Relaxed crystal structures

TaNb2C3 (C2/m), relaxed in r2SCAN:
{"group": "C2/m", "cell": {"a": 5.48, "b": 9.494, "c": 5.483, "beta": 109.47}, "sites": [["Ta", "4g", 0, 0.3339, 0], ["Nb", "2a", 0, 0, 0], ["Nb", "2d", 0, 0.5, 0.5], ["Nb", "4h", 0, 0.1653, 0.5], ["C", "4i", 0.2535, 0, 0.753], ["C", "8j", 0.2498, 0.3318, 0.7531]]}

HfNbC2 (I41/amd), relaxed in r2SCAN:
{"group": "I4_1/amd", "origin": 1, "cell": {"a": 4.55, "c": 9.131}, "sites": [["Hf", "4a", 0, 0, 0], ["Nb", "4b", 0, 0, 0.5], ["C", "8e", 0, 0, 0.2506]]}

TiNb2C2 (R-3m), relaxed in PBEsol:
{"group": "R-3m", "cell": {"a": 3.102, "c": 22.056}, "sites": [["Ti", "3a", 0, 0, 0], ["Nb", "6c", 0, 0, 0.2227], ["C", "6c", 0, 0, 0.3905]]}
